Relaxed structures from a DFT study of an adlayer of MoCp on Mo(111)

They can include metastable forms and reference structures, such as a clean host or a free molecule. Learned potentials proposed many of the starting structures, and made any amorphous part.

A slab (C5H5Mo109), relaxed in rev-vdW-DF2 with the first 54 atoms held:
119
Lattice="13.3588 0 0 -6.6794 11.5691 0 0 0 30" pbc="T T F"
Mo 0 2.571 6
Mo 4.453 2.571 6
Mo 8.906 2.571 6
Mo -2.226 6.427 6
Mo 2.227 6.427 6
Mo 6.679 6.427 6
Mo -4.453 10.284 6
Mo 0 10.284 6
Mo 4.453 10.284 6
Mo 2.227 1.286 6.909
Mo 6.679 1.286 6.909
Mo 11.132 1.286 6.909
Mo 0 5.142 6.909
Mo 4.453 5.142 6.909
Mo 8.906 5.142 6.909
Mo -2.226 8.998 6.909
Mo 2.226 8.998 6.909
Mo 6.679 8.998 6.909
Mo 0 0 7.818
Mo 4.453 0 7.818
Mo 8.906 0 7.818
Mo -2.227 3.856 7.818
Mo 2.226 3.856 7.818
Mo 6.679 3.856 7.818
Mo -4.453 7.713 7.818
Mo 0 7.713 7.818
Mo 4.453 7.713 7.818
Mo 0 2.571 8.727
Mo 4.453 2.571 8.727
Mo 8.906 2.571 8.727
Mo -2.226 6.427 8.727
Mo 2.227 6.427 8.727
Mo 6.679 6.427 8.727
Mo -4.453 10.284 8.727
Mo 0 10.284 8.727
Mo 4.453 10.284 8.727
Mo 2.227 1.286 9.636
Mo 6.679 1.286 9.636
Mo 11.132 1.286 9.636
Mo 0 5.142 9.636
Mo 4.453 5.142 9.636
Mo 8.906 5.142 9.636
Mo -2.226 8.998 9.636
Mo 2.226 8.998 9.636
Mo 6.679 8.998 9.636
Mo 0 0 10.545
Mo 4.453 0 10.545
Mo 8.906 0 10.545
Mo -2.227 3.856 10.545
Mo 2.226 3.856 10.545
Mo 6.679 3.856 10.545
Mo -4.453 7.713 10.545
Mo 0 7.713 10.545
Mo 4.453 7.713 10.545
Mo 4.451 10.283 11.447
Mo -0.005 2.571 11.466
Mo 4.454 2.573 11.472
Mo 8.908 2.568 11.468
Mo -2.223 6.428 11.457
Mo 2.226 6.431 11.47
Mo 6.678 6.429 11.469
Mo -4.456 10.28 11.465
Mo 0.004 10.281 11.468
Mo 2.235 1.29 12.402
Mo 6.674 1.29 12.399
Mo 11.128 1.298 12.384
Mo -0.001 5.141 12.394
Mo 4.454 5.133 12.4
Mo 8.902 5.139 12.401
Mo -2.226 8.996 12.394
Mo 2.234 9 12.362
Mo 6.69 8.985 12.383
Mo -2.228 3.858 13.292
Mo 2.219 3.863 13.292
Mo 6.689 3.859 13.298
Mo -4.452 7.71 13.293
Mo 0.025 7.727 13.301
Mo 4.442 7.721 13.294
Mo -2.222 11.558 13.292
Mo 2.231 11.554 13.293
Mo 6.678 11.567 13.296
Mo 4.486 10.299 14.109
Mo 2.247 6.428 14.229
Mo 0.013 10.297 14.228
Mo 8.894 2.536 14.282
Mo 0.006 2.554 14.275
Mo 4.449 2.562 14.299
Mo -2.221 6.426 14.257
Mo 6.644 6.43 14.279
Mo -4.459 10.289 14.269
Mo 2.241 1.291 15.021
Mo 6.682 1.262 15.037
Mo 11.131 1.32 15.04
Mo 8.907 5.141 15.015
Mo 0.003 5.156 15.015
Mo 4.436 5.15 15.04
Mo -2.212 8.991 15.017
Mo 6.709 8.977 15.042
Mo 2.25 9.011 15.123
Mo 2.212 3.867 15.741
Mo 6.691 3.859 15.74
Mo -2.222 11.551 15.742
Mo -2.23 3.861 15.755
Mo -4.447 7.706 15.755
Mo -0.065 7.676 15.768
Mo 6.669 11.558 15.846
Mo 4.437 7.742 15.899
Mo 2.245 11.537 15.899
Mo 4.577 10.354 16.622
C 2.49 8.289 17.384
C 1.745 9.586 17.384
H 1.947 7.355 17.591
H 0.664 9.586 17.587
C 3.783 8.537 18.081
C 2.607 10.578 18.082
H 4.353 7.744 18.576
C 3.768 9.887 18.606
H 2.207 11.47 18.578
H 4.41 10.256 19.407

A slab (C5H5Mo109), relaxed in rev-vdW-DF2 with the first 54 atoms held:
119
Lattice="13.3588 0 0 -6.6794 11.5691 0 0 0 30" pbc="T T F"
Mo 0 2.571 6
Mo 4.453 2.571 6
Mo 8.906 2.571 6
Mo -2.226 6.427 6
Mo 2.227 6.427 6
Mo 6.679 6.427 6
Mo -4.453 10.284 6
Mo 0 10.284 6
Mo 4.453 10.284 6
Mo 2.227 1.286 6.909
Mo 6.679 1.286 6.909
Mo 11.132 1.286 6.909
Mo 0 5.142 6.909
Mo 4.453 5.142 6.909
Mo 8.906 5.142 6.909
Mo -2.226 8.998 6.909
Mo 2.226 8.998 6.909
Mo 6.679 8.998 6.909
Mo 0 0 7.818
Mo 4.453 0 7.818
Mo 8.906 0 7.818
Mo -2.227 3.856 7.818
Mo 2.226 3.856 7.818
Mo 6.679 3.856 7.818
Mo -4.453 7.713 7.818
Mo 0 7.713 7.818
Mo 4.453 7.713 7.818
Mo 0 2.571 8.727
Mo 4.453 2.571 8.727
Mo 8.906 2.571 8.727
Mo -2.226 6.427 8.727
Mo 2.227 6.427 8.727
Mo 6.679 6.427 8.727
Mo -4.453 10.284 8.727
Mo 0 10.284 8.727
Mo 4.453 10.284 8.727
Mo 2.227 1.286 9.636
Mo 6.679 1.286 9.636
Mo 11.132 1.286 9.636
Mo 0 5.142 9.636
Mo 4.453 5.142 9.636
Mo 8.906 5.142 9.636
Mo -2.226 8.998 9.636
Mo 2.226 8.998 9.636
Mo 6.679 8.998 9.636
Mo 0 0 10.545
Mo 4.453 0 10.545
Mo 8.906 0 10.545
Mo -2.227 3.856 10.545
Mo 2.226 3.856 10.545
Mo 6.679 3.856 10.545
Mo -4.453 7.713 10.545
Mo 0 7.713 10.545
Mo 4.453 7.713 10.545
Mo 4.453 10.283 11.447
Mo -0.002 2.568 11.465
Mo 4.452 2.571 11.475
Mo 8.909 2.568 11.464
Mo -2.225 6.426 11.456
Mo 2.228 6.43 11.465
Mo 6.678 6.431 11.465
Mo -4.457 10.283 11.465
Mo 0.004 10.283 11.464
Mo 2.234 1.289 12.408
Mo 6.673 1.289 12.406
Mo 11.133 1.296 12.392
Mo 0.002 5.141 12.401
Mo 4.453 5.134 12.408
Mo 8.906 5.141 12.401
Mo -2.226 8.998 12.401
Mo 2.217 8.993 12.392
Mo 6.691 8.992 12.392
Mo -2.225 3.854 13.288
Mo 2.218 3.861 13.289
Mo 6.691 3.862 13.288
Mo -4.453 7.713 13.289
Mo 0.003 7.713 13.288
Mo 4.454 7.716 13.295
Mo -2.225 11.556 13.288
Mo 2.232 11.566 13.292
Mo 6.677 11.567 13.295
Mo 4.454 10.283 14.155
Mo 0.008 2.564 14.291
Mo 4.457 2.569 14.326
Mo 8.899 2.565 14.291
Mo -2.225 6.426 14.28
Mo 2.236 6.423 14.291
Mo 6.675 6.422 14.29
Mo -4.451 10.29 14.29
Mo 0.002 10.293 14.291
Mo 2.234 1.289 15.029
Mo 6.675 1.288 15.03
Mo 11.133 1.293 15.046
Mo -0.005 5.144 15.022
Mo 4.454 5.134 15.03
Mo 8.914 5.145 15.023
Mo -2.225 8.989 15.023
Mo 2.22 8.994 15.046
Mo 6.688 8.993 15.045
Mo 2.213 3.864 15.739
Mo 6.697 3.862 15.738
Mo -2.223 11.55 15.738
Mo -2.224 3.862 15.751
Mo -4.445 7.708 15.751
Mo -0.004 7.708 15.751
Mo 4.457 7.726 15.794
Mo 2.238 11.561 15.797
Mo 6.671 11.559 15.795
Mo 4.448 10.286 16.73
C 3.35 10.838 18.732
H 11.456 1.002 18.774
H 5.505 8.255 18.81
H 2.826 8.654 18.783
C 4.998 9.216 18.758
C 3.589 9.427 18.757
C 5.637 10.498 18.751
H 6.71 10.674 18.811
H 2.376 11.322 18.798
C 4.618 11.496 18.755

A slab (C5H5Mo109), relaxed in rev-vdW-DF2 with the first 54 atoms held:
119
Lattice="13.3588 0 0 -6.6794 11.5691 0 0 0 30" pbc="T T F"
Mo 0 2.571 6
Mo 4.453 2.571 6
Mo 8.906 2.571 6
Mo -2.226 6.427 6
Mo 2.227 6.427 6
Mo 6.679 6.427 6
Mo -4.453 10.284 6
Mo 0 10.284 6
Mo 4.453 10.284 6
Mo 2.227 1.286 6.909
Mo 6.679 1.286 6.909
Mo 11.132 1.286 6.909
Mo 0 5.142 6.909
Mo 4.453 5.142 6.909
Mo 8.906 5.142 6.909
Mo -2.226 8.998 6.909
Mo 2.226 8.998 6.909
Mo 6.679 8.998 6.909
Mo 0 0 7.818
Mo 4.453 0 7.818
Mo 8.906 0 7.818
Mo -2.227 3.856 7.818
Mo 2.226 3.856 7.818
Mo 6.679 3.856 7.818
Mo -4.453 7.713 7.818
Mo 0 7.713 7.818
Mo 4.453 7.713 7.818
Mo 0 2.571 8.727
Mo 4.453 2.571 8.727
Mo 8.906 2.571 8.727
Mo -2.226 6.427 8.727
Mo 2.227 6.427 8.727
Mo 6.679 6.427 8.727
Mo -4.453 10.284 8.727
Mo 0 10.284 8.727
Mo 4.453 10.284 8.727
Mo 2.227 1.286 9.636
Mo 6.679 1.286 9.636
Mo 11.132 1.286 9.636
Mo 0 5.142 9.636
Mo 4.453 5.142 9.636
Mo 8.906 5.142 9.636
Mo -2.226 8.998 9.636
Mo 2.226 8.998 9.636
Mo 6.679 8.998 9.636
Mo 0 0 10.545
Mo 4.453 0 10.545
Mo 8.906 0 10.545
Mo -2.227 3.856 10.545
Mo 2.226 3.856 10.545
Mo 6.679 3.856 10.545
Mo -4.453 7.713 10.545
Mo 0 7.713 10.545
Mo 4.453 7.713 10.545
Mo 0 2.571 11.447
Mo 4.449 2.57 11.465
Mo 8.91 2.57 11.464
Mo -2.223 6.424 11.464
Mo 2.225 6.425 11.465
Mo 6.679 6.428 11.475
Mo -4.454 10.287 11.466
Mo 0.002 10.283 11.456
Mo 4.454 10.286 11.465
Mo 2.238 1.279 12.392
Mo 6.679 1.285 12.401
Mo 11.123 1.279 12.392
Mo 4.46 5.146 12.408
Mo 8.899 5.146 12.407
Mo 0.001 5.153 12.392
Mo -2.226 8.998 12.401
Mo 2.228 8.997 12.401
Mo 6.68 8.99 12.407
Mo 0.001 0.003 13.294
Mo 4.452 0.001 13.289
Mo 8.908 0 13.288
Mo 6.681 3.843 13.289
Mo -2.221 3.853 13.294
Mo 2.224 3.854 13.293
Mo -4.441 7.718 13.289
Mo 0.001 7.71 13.288
Mo 4.444 7.717 13.289
Mo 0.003 2.569 14.156
Mo 4.453 2.578 14.291
Mo 8.907 2.579 14.291
Mo -2.233 6.423 14.291
Mo 2.235 6.421 14.29
Mo 6.683 6.425 14.327
Mo -4.459 10.28 14.29
Mo 0.002 10.283 14.28
Mo 4.463 10.279 14.29
Mo 2.233 1.281 15.047
Mo 6.68 1.277 15.023
Mo 11.126 1.28 15.045
Mo 4.46 5.145 15.029
Mo 8.902 5.144 15.03
Mo 0.001 5.15 15.045
Mo -2.219 9.002 15.023
Mo 2.222 9.001 15.022
Mo 6.68 8.99 15.029
Mo 6.683 3.838 15.738
Mo -4.435 7.719 15.738
Mo 4.439 7.721 15.739
Mo 0.001 0.011 15.796
Mo -2.21 3.847 15.795
Mo 2.218 3.85 15.796
Mo 0.002 7.718 15.751
Mo -2.219 11.564 15.751
Mo 2.223 11.565 15.751
Mo -0.002 2.573 16.73
C -0.251 1.381 18.742
C 0.921 3.374 18.739
H 12.87 0.32 18.807
H 1.994 1.403 18.77
C 1.057 1.953 18.755
H 11.078 2.344 18.801
C -1.2 2.453 18.76
C -0.477 3.682 18.759
H 1.733 4.098 18.803
H -0.908 4.68 18.797

A slab (C5H5Mo109), relaxed in rev-vdW-DF2 with the first 54 atoms held:
119
Lattice="13.3588 0 0 -6.6794 11.5691 0 0 0 30" pbc="T T F"
Mo 0 2.571 6
Mo 4.453 2.571 6
Mo 8.906 2.571 6
Mo -2.226 6.427 6
Mo 2.227 6.427 6
Mo 6.679 6.427 6
Mo -4.453 10.284 6
Mo 0 10.284 6
Mo 4.453 10.284 6
Mo 2.227 1.286 6.909
Mo 6.679 1.286 6.909
Mo 11.132 1.286 6.909
Mo 0 5.142 6.909
Mo 4.453 5.142 6.909
Mo 8.906 5.142 6.909
Mo -2.226 8.998 6.909
Mo 2.226 8.998 6.909
Mo 6.679 8.998 6.909
Mo 0 0 7.818
Mo 4.453 0 7.818
Mo 8.906 0 7.818
Mo -2.227 3.856 7.818
Mo 2.226 3.856 7.818
Mo 6.679 3.856 7.818
Mo -4.453 7.713 7.818
Mo 0 7.713 7.818
Mo 4.453 7.713 7.818
Mo 0 2.571 8.727
Mo 4.453 2.571 8.727
Mo 8.906 2.571 8.727
Mo -2.226 6.427 8.727
Mo 2.227 6.427 8.727
Mo 6.679 6.427 8.727
Mo -4.453 10.284 8.727
Mo 0 10.284 8.727
Mo 4.453 10.284 8.727
Mo 2.227 1.286 9.636
Mo 6.679 1.286 9.636
Mo 11.132 1.286 9.636
Mo 0 5.142 9.636
Mo 4.453 5.142 9.636
Mo 8.906 5.142 9.636
Mo -2.226 8.998 9.636
Mo 2.226 8.998 9.636
Mo 6.679 8.998 9.636
Mo 0 0 10.545
Mo 4.453 0 10.545
Mo 8.906 0 10.545
Mo -2.227 3.856 10.545
Mo 2.226 3.856 10.545
Mo 6.679 3.856 10.545
Mo -4.453 7.713 10.545
Mo 0 7.713 10.545
Mo 4.453 7.713 10.545
Mo 0 2.571 11.447
Mo 4.449 2.57 11.465
Mo 8.91 2.57 11.464
Mo -2.223 6.424 11.464
Mo 2.225 6.425 11.465
Mo 6.679 6.428 11.475
Mo -4.454 10.287 11.466
Mo 0.002 10.283 11.456
Mo 4.454 10.286 11.465
Mo 2.238 1.279 12.391
Mo 6.679 1.285 12.401
Mo 11.123 1.279 12.392
Mo 4.46 5.146 12.408
Mo 8.899 5.146 12.408
Mo 0.001 5.153 12.392
Mo -2.226 8.998 12.401
Mo 2.228 8.997 12.401
Mo 6.68 8.99 12.408
Mo 0.001 0.003 13.294
Mo 4.452 0 13.289
Mo 8.908 0 13.288
Mo 6.681 3.843 13.289
Mo -2.221 3.853 13.294
Mo 2.224 3.854 13.293
Mo -4.441 7.718 13.289
Mo 0.001 7.71 13.288
Mo 4.445 7.717 13.289
Mo 0.003 2.57 14.156
Mo 4.453 2.578 14.291
Mo 8.906 2.579 14.291
Mo -2.233 6.422 14.291
Mo 2.235 6.421 14.29
Mo 6.683 6.425 14.327
Mo -4.459 10.279 14.291
Mo 0.002 10.283 14.28
Mo 4.463 10.279 14.29
Mo 2.233 1.281 15.047
Mo 6.68 1.277 15.023
Mo 11.126 1.28 15.045
Mo 0.001 5.15 15.046
Mo 4.46 5.145 15.029
Mo 8.902 5.144 15.03
Mo -2.218 9.002 15.023
Mo 2.222 9.001 15.022
Mo 6.68 8.99 15.029
Mo 6.683 3.838 15.738
Mo -4.435 7.719 15.738
Mo 4.439 7.721 15.739
Mo 0.001 0.011 15.795
Mo -2.21 3.846 15.795
Mo 2.219 3.85 15.796
Mo 0.002 7.718 15.751
Mo -2.219 11.564 15.751
Mo 2.223 11.565 15.751
Mo -0.002 2.572 16.73
C -0.318 1.397 18.745
C 0.968 3.319 18.737
H 12.741 0.352 18.806
H 1.923 1.288 18.77
C 1.02 1.892 18.754
C -1.203 2.524 18.759
H 11.07 2.477 18.805
C -0.41 3.708 18.76
H 1.821 3.994 18.803
H -0.782 4.728 18.795

A slab (C5H5Mo109), relaxed in rev-vdW-DF2 with the first 54 atoms held:
119
Lattice="13.3588 0 0 -6.6794 11.5691 0 0 0 30" pbc="T T F"
Mo 0 2.571 6
Mo 4.453 2.571 6
Mo 8.906 2.571 6
Mo -2.226 6.427 6
Mo 2.227 6.427 6
Mo 6.679 6.427 6
Mo -4.453 10.284 6
Mo 0 10.284 6
Mo 4.453 10.284 6
Mo 2.227 1.286 6.909
Mo 6.679 1.286 6.909
Mo 11.132 1.286 6.909
Mo 0 5.142 6.909
Mo 4.453 5.142 6.909
Mo 8.906 5.142 6.909
Mo -2.226 8.998 6.909
Mo 2.226 8.998 6.909
Mo 6.679 8.998 6.909
Mo 0 0 7.818
Mo 4.453 0 7.818
Mo 8.906 0 7.818
Mo -2.227 3.856 7.818
Mo 2.226 3.856 7.818
Mo 6.679 3.856 7.818
Mo -4.453 7.713 7.818
Mo 0 7.713 7.818
Mo 4.453 7.713 7.818
Mo 0 2.571 8.727
Mo 4.453 2.571 8.727
Mo 8.906 2.571 8.727
Mo -2.226 6.427 8.727
Mo 2.227 6.427 8.727
Mo 6.679 6.427 8.727
Mo -4.453 10.284 8.727
Mo 0 10.284 8.727
Mo 4.453 10.284 8.727
Mo 2.227 1.286 9.636
Mo 6.679 1.286 9.636
Mo 11.132 1.286 9.636
Mo 0 5.142 9.636
Mo 4.453 5.142 9.636
Mo 8.906 5.142 9.636
Mo -2.226 8.998 9.636
Mo 2.226 8.998 9.636
Mo 6.679 8.998 9.636
Mo 0 0 10.545
Mo 4.453 0 10.545
Mo 8.906 0 10.545
Mo -2.227 3.856 10.545
Mo 2.226 3.856 10.545
Mo 6.679 3.856 10.545
Mo -4.453 7.713 10.545
Mo 0 7.713 10.545
Mo 4.453 7.713 10.545
Mo 6.68 6.427 11.447
Mo 0.002 2.57 11.456
Mo 4.454 2.574 11.465
Mo 8.905 2.574 11.465
Mo -2.23 6.426 11.465
Mo 2.231 6.426 11.464
Mo -4.455 10.281 11.465
Mo 0 10.284 11.475
Mo 4.456 10.28 11.464
Mo 2.228 1.285 12.401
Mo 6.68 1.277 12.408
Mo 11.133 1.285 12.401
Mo 0 5.142 12.401
Mo 4.444 5.136 12.392
Mo 8.917 5.135 12.392
Mo -2.219 9.002 12.408
Mo 2.22 9.002 12.407
Mo 6.68 9.009 12.392
Mo 4.445 0.005 13.289
Mo 8.918 0.005 13.288
Mo -2.227 3.857 13.289
Mo 2.229 3.857 13.288
Mo 6.68 3.859 13.293
Mo 0.002 7.7 13.289
Mo 4.458 7.71 13.292
Mo 8.903 7.71 13.295
Mo -6.678 11.567 13.288
Mo 6.681 6.426 14.155
Mo 0.002 2.57 14.28
Mo 4.463 2.567 14.291
Mo 8.9 2.566 14.289
Mo -2.224 6.434 14.29
Mo 2.228 6.436 14.291
Mo -4.445 10.278 14.291
Mo 0.004 10.281 14.327
Mo 4.446 10.278 14.291
Mo 2.222 1.288 15.022
Mo 6.68 1.277 15.029
Mo 11.141 1.289 15.023
Mo 0.001 5.133 15.023
Mo 4.447 5.137 15.047
Mo 8.914 5.137 15.044
Mo -2.22 9.001 15.029
Mo 2.222 9 15.03
Mo 6.68 9.006 15.046
Mo 4.439 0.008 15.739
Mo 8.924 0.006 15.738
Mo 0.004 7.694 15.738
Mo 0.002 0.006 15.751
Mo -2.218 3.852 15.751
Mo 2.223 3.852 15.751
Mo 6.684 3.867 15.795
Mo 4.467 7.706 15.797
Mo 8.895 7.703 15.794
Mo 6.677 6.425 16.729
C 6.972 5.227 18.732
C 5.74 7.185 18.748
H 7.242 4.173 18.788
H 4.728 5.181 18.769
C 5.647 5.759 18.753
C 7.888 6.328 18.754
H 8.972 6.251 18.791
C 7.128 7.534 18.766
H 4.906 7.882 18.821
H 7.528 8.544 18.808

A slab (C10H10Mo110), relaxed in rev-vdW-DF2 with the first 54 atoms held:
130
Lattice="13.3588 0 0 -6.6794 11.5691 0 0 0 30" pbc="T T F"
Mo 0 2.571 6
Mo 4.453 2.571 6
Mo 8.906 2.571 6
Mo -2.226 6.427 6
Mo 2.227 6.427 6
Mo 6.679 6.427 6
Mo -4.453 10.284 6
Mo 0 10.284 6
Mo 4.453 10.284 6
Mo 2.227 1.286 6.909
Mo 6.679 1.286 6.909
Mo 11.132 1.286 6.909
Mo 0 5.142 6.909
Mo 4.453 5.142 6.909
Mo 8.906 5.142 6.909
Mo -2.226 8.998 6.909
Mo 2.226 8.998 6.909
Mo 6.679 8.998 6.909
Mo 0 0 7.818
Mo 4.453 0 7.818
Mo 8.906 0 7.818
Mo -2.227 3.856 7.818
Mo 2.226 3.856 7.818
Mo 6.679 3.856 7.818
Mo -4.453 7.713 7.818
Mo 0 7.713 7.818
Mo 4.453 7.713 7.818
Mo 0 2.571 8.727
Mo 4.453 2.571 8.727
Mo 8.906 2.571 8.727
Mo -2.226 6.427 8.727
Mo 2.227 6.427 8.727
Mo 6.679 6.427 8.727
Mo -4.453 10.284 8.727
Mo 0 10.284 8.727
Mo 4.453 10.284 8.727
Mo 2.227 1.286 9.636
Mo 6.679 1.286 9.636
Mo 11.132 1.286 9.636
Mo 0 5.142 9.636
Mo 4.453 5.142 9.636
Mo 8.906 5.142 9.636
Mo -2.226 8.998 9.636
Mo 2.226 8.998 9.636
Mo 6.679 8.998 9.636
Mo 0 0 10.545
Mo 4.453 0 10.545
Mo 8.906 0 10.545
Mo -2.227 3.856 10.545
Mo 2.226 3.856 10.545
Mo 6.679 3.856 10.545
Mo -4.453 7.713 10.545
Mo 0 7.713 10.545
Mo 4.453 7.713 10.545
Mo -0.003 2.567 11.468
Mo 4.454 2.57 11.473
Mo 8.906 2.57 11.476
Mo -2.225 6.432 11.461
Mo 2.228 6.43 11.466
Mo 6.68 6.433 11.475
Mo -4.456 10.279 11.454
Mo -0.001 10.28 11.471
Mo 4.454 10.282 11.454
Mo 2.237 1.298 12.391
Mo 6.68 1.293 12.4
Mo 11.117 1.301 12.386
Mo -0.002 5.137 12.388
Mo 4.457 5.133 12.395
Mo 8.901 5.131 12.405
Mo -2.219 8.99 12.384
Mo 2.234 9.002 12.358
Mo 6.68 8.985 12.38
Mo -2.215 3.86 13.293
Mo 2.22 3.858 13.294
Mo 6.678 3.865 13.301
Mo -4.45 7.713 13.301
Mo 0.023 7.722 13.3
Mo 4.442 7.721 13.294
Mo 2.23 11.544 13.293
Mo -6.678 11.568 13.298
Mo -2.225 11.555 13.298
Mo 4.481 10.305 14.115
Mo 2.246 6.422 14.215
Mo -4.457 10.292 14.155
Mo 0.014 10.302 14.219
Mo 0 2.542 14.269
Mo 8.888 2.535 14.3
Mo 4.464 2.558 14.288
Mo -2.224 6.418 14.253
Mo 6.652 6.438 14.287
Mo 2.248 1.299 15.045
Mo 6.691 1.271 15.044
Mo 11.118 1.32 15.045
Mo 4.431 5.147 15.035
Mo 8.908 5.124 15.018
Mo 0.008 5.151 15.013
Mo -2.2 8.981 15.041
Mo 2.241 8.999 15.121
Mo 6.702 8.981 15.075
Mo 6.675 3.874 15.742
Mo -2.214 3.862 15.756
Mo 2.216 3.864 15.753
Mo -4.441 7.725 15.803
Mo -0.053 7.664 15.777
Mo -2.223 11.533 15.802
Mo 4.428 7.73 15.901
Mo 2.237 11.522 15.908
Mo 6.668 11.542 15.888
Mo 4.539 10.347 16.636
Mo -4.404 10.282 16.751
C 2.447 8.277 17.369
C 1.716 9.582 17.385
H 1.892 7.347 17.577
H 0.631 9.592 17.566
C 3.747 8.505 18.067
C 2.58 10.558 18.096
H 4.291 7.699 18.573
C 3.741 9.854 18.609
H 2.183 11.444 18.603
H -3.123 8.307 18.747
C -3.676 9.243 18.739
C -3.101 10.555 18.687
H -2.035 10.785 18.691
H 2.622 1.015 18.772
C -5.091 9.387 18.833
C -5.397 10.784 18.834
C -4.166 11.503 18.765
H 7.546 8.577 18.897
H -6.386 11.225 18.945
H 4.362 10.197 19.438

A slab (C10H10Mo110), relaxed in rev-vdW-DF2 with the first 54 atoms held:
130
Lattice="13.3588 0 0 -6.6794 11.5691 0 0 0 30" pbc="T T F"
Mo 0 2.571 6
Mo 4.453 2.571 6
Mo 8.906 2.571 6
Mo -2.226 6.427 6
Mo 2.227 6.427 6
Mo 6.679 6.427 6
Mo -4.453 10.284 6
Mo 0 10.284 6
Mo 4.453 10.284 6
Mo 2.227 1.286 6.909
Mo 6.679 1.286 6.909
Mo 11.132 1.286 6.909
Mo 0 5.142 6.909
Mo 4.453 5.142 6.909
Mo 8.906 5.142 6.909
Mo -2.226 8.998 6.909
Mo 2.226 8.998 6.909
Mo 6.679 8.998 6.909
Mo 0 0 7.818
Mo 4.453 0 7.818
Mo 8.906 0 7.818
Mo -2.227 3.856 7.818
Mo 2.226 3.856 7.818
Mo 6.679 3.856 7.818
Mo -4.453 7.713 7.818
Mo 0 7.713 7.818
Mo 4.453 7.713 7.818
Mo 0 2.571 8.727
Mo 4.453 2.571 8.727
Mo 8.906 2.571 8.727
Mo -2.226 6.427 8.727
Mo 2.227 6.427 8.727
Mo 6.679 6.427 8.727
Mo -4.453 10.284 8.727
Mo 0 10.284 8.727
Mo 4.453 10.284 8.727
Mo 2.227 1.286 9.636
Mo 6.679 1.286 9.636
Mo 11.132 1.286 9.636
Mo 0 5.142 9.636
Mo 4.453 5.142 9.636
Mo 8.906 5.142 9.636
Mo -2.226 8.998 9.636
Mo 2.226 8.998 9.636
Mo 6.679 8.998 9.636
Mo 0 0 10.545
Mo 4.453 0 10.545
Mo 8.906 0 10.545
Mo -2.227 3.856 10.545
Mo 2.226 3.856 10.545
Mo 6.679 3.856 10.545
Mo -4.453 7.713 10.545
Mo 0 7.713 10.545
Mo 4.453 7.713 10.545
Mo 0.005 2.567 11.451
Mo 4.446 2.566 11.471
Mo 8.907 2.57 11.474
Mo -2.224 6.428 11.466
Mo 2.227 6.424 11.459
Mo 6.677 6.429 11.475
Mo -4.454 10.291 11.453
Mo -0.004 10.284 11.459
Mo 4.462 10.289 11.47
Mo 2.232 1.287 12.388
Mo 6.683 1.289 12.405
Mo 11.119 1.286 12.398
Mo 4.46 5.143 12.403
Mo 8.898 5.136 12.401
Mo 0.003 5.15 12.388
Mo -2.218 8.995 12.388
Mo 2.233 9.001 12.395
Mo 6.672 8.985 12.398
Mo 0.009 0.004 13.32
Mo 2.224 3.85 13.299
Mo 6.666 3.845 13.29
Mo -2.212 3.857 13.284
Mo -4.444 7.721 13.279
Mo 0.005 7.716 13.282
Mo 4.45 7.722 13.291
Mo -2.234 11.567 13.303
Mo 2.234 11.559 13.292
Mo -0.003 2.566 14.166
Mo -4.461 10.277 14.168
Mo 4.449 2.567 14.3
Mo 8.904 2.581 14.304
Mo -2.241 6.418 14.27
Mo 2.239 6.425 14.27
Mo 6.694 6.416 14.305
Mo 0.008 10.292 14.271
Mo 4.475 10.296 14.285
Mo 6.689 1.281 15.03
Mo 8.895 5.132 15.028
Mo 0.007 5.168 15.032
Mo 4.458 5.151 15.025
Mo -2.203 8.99 15.034
Mo 2.232 8.998 15.018
Mo 2.228 1.285 15.099
Mo 11.12 1.287 15.054
Mo 6.675 8.983 15.054
Mo 6.66 3.844 15.739
Mo -2.212 3.866 15.788
Mo 2.214 3.862 15.806
Mo -4.43 7.706 15.79
Mo 0.016 7.722 15.751
Mo 4.438 7.719 15.75
Mo -2.235 11.547 15.806
Mo 2.228 11.552 15.752
Mo 0.049 0.03 15.886
Mo -0.057 2.67 16.75
Mo -4.417 10.176 16.754
H -3.669 7.588 18.334
H -0.83 5.192 18.4
C -0.544 4.153 18.545
C -3.959 8.636 18.464
C -1.434 3.041 18.63
H 10.835 3.084 18.605
C -3.053 9.735 18.633
H -1.969 9.678 18.569
C 0.79 3.668 18.715
H 7.166 8.527 18.679
C 8.075 9.122 18.698
H 1.69 4.281 18.763
C -0.652 1.867 18.879
C 0.717 2.263 18.949
C -3.819 10.893 18.94
H 12.3 0.872 19.036
C -5.201 10.518 18.963
H 3.269 0.31 19.145
H 1.567 1.62 19.137
H -6.038 11.157 19.22
